Relaxed point defects in ZnSbAlTe (Pmn21)

Each is one defect in a periodic cell, named by the atoms that it adds and removes. Nearby atoms may have rearranged, and its site needn't be the most stable one. Unless it was free, the lattice is the bulk crystal's, which may come from another functional.

Zn in place of one Al atom (Al23Sb24Te24Zn25, charge -1), relaxed in r2SCAN:
96
Lattice="0 8.6944 -12.2821 0 -8.6944 -12.2821 -13.0482 8.6944 0" pbc="T T T"
Te -2.17 1.066 -22.992
Al -6.526 3.297 -21.524
Al -2.182 3.328 -21.539
Zn -10.88 7.54 -21.494
Sb -8.701 3.239 -19.997
Sb -4.352 3.239 -19.998
Te -0.002 -1.055 -19.919
Te -8.705 7.642 -19.923
Al -4.352 5.407 -18.456
Al 0.001 -3.286 -18.441
Zn -4.35 1.171 -18.417
Zn 0 1.176 -18.423
Al -8.707 5.407 -18.449
Zn -8.696 9.865 -18.417
Sb -2.173 -3.231 -16.914
Te -2.178 1.062 -16.857
Sb -10.873 5.462 -16.915
Sb -6.525 5.459 -16.927
Sb -2.174 5.457 -16.933
Te -10.869 9.758 -16.86
Te -6.521 1.057 -16.844
Te -6.525 9.752 -16.845
Al -10.902 3.285 -15.369
Al -6.532 3.296 -15.375
Al -2.173 3.293 -15.385
Zn -2.172 7.532 -15.355
Al -10.875 11.987 -15.384
Zn -6.515 -1.166 -15.338
Zn -2.135 -1.15 -15.324
Zn -10.911 7.545 -15.329
Zn -6.535 7.529 -15.338
Sb -4.349 3.242 -13.856
Sb 0 3.244 -13.855
Sb -8.707 3.251 -13.854
Sb -8.698 11.936 -13.856
Sb 0 -5.421 -13.845
Te -8.704 -1.056 -13.786
Te -4.341 -1.06 -13.78
Te -13.045 7.638 -13.782
Te -8.707 7.636 -13.779
Te -4.346 7.638 -13.784
Zn -0.002 -7.501 -12.309
Al -4.327 -3.287 -12.28
Zn -8.71 1.172 -12.28
Zn -4.338 1.161 -12.279
Zn -13.046 5.399 -12.317
Al -8.721 5.408 -12.28
Al -4.344 5.408 -12.31
Al 0 5.411 -12.321
Zn -13.046 9.83 -12.315
Zn -8.706 9.857 -12.278
Zn -4.341 9.864 -12.277
Al -8.703 14.102 -12.31
Sb -6.529 -3.233 -10.789
Sb -2.141 -3.235 -10.81
Sb -10.904 5.462 -10.808
Sb -6.518 5.461 -10.789
Sb -2.17 5.458 -10.784
Sb -10.878 14.153 -10.784
Te -10.88 1.067 -10.711
Te -6.524 1.061 -10.717
Te -2.164 1.053 -10.715
Te -10.88 9.749 -10.714
Te -6.525 9.756 -10.713
Al -10.865 3.328 -9.257
Zn -6.528 -1.162 -9.207
Zn -2.183 -1.194 -9.222
Al -6.521 3.297 -9.242
Al -2.171 3.283 -9.246
Zn -10.858 7.504 -9.221
Zn -6.523 7.531 -9.207
Zn -2.174 7.539 -9.212
Al -10.876 11.979 -9.245
Sb 0.001 -5.449 -7.727
Sb -8.695 3.239 -7.717
Sb -4.347 3.24 -7.714
Sb 0 3.243 -7.711
Te -4.358 -1.051 -7.641
Te -13.045 7.638 -7.65
Te -8.688 7.644 -7.638
Te -4.346 7.642 -7.639
Al 0.001 -3.288 -6.181
Al -8.694 5.407 -6.174
Al -4.339 5.407 -6.166
Zn -4.353 1.163 -6.136
Zn 0.001 1.158 -6.14
Zn -8.692 9.857 -6.135
Sb -10.873 5.457 -4.65
Te -2.18 1.058 -4.58
Sb -6.522 5.459 -4.645
Te -10.866 9.753 -4.581
Al -6.515 3.295 -3.092
Al -2.147 3.286 -3.087
Zn -10.879 7.534 -3.073
Sb -4.34 3.249 -1.571
Te -0.001 -1.053 -1.502
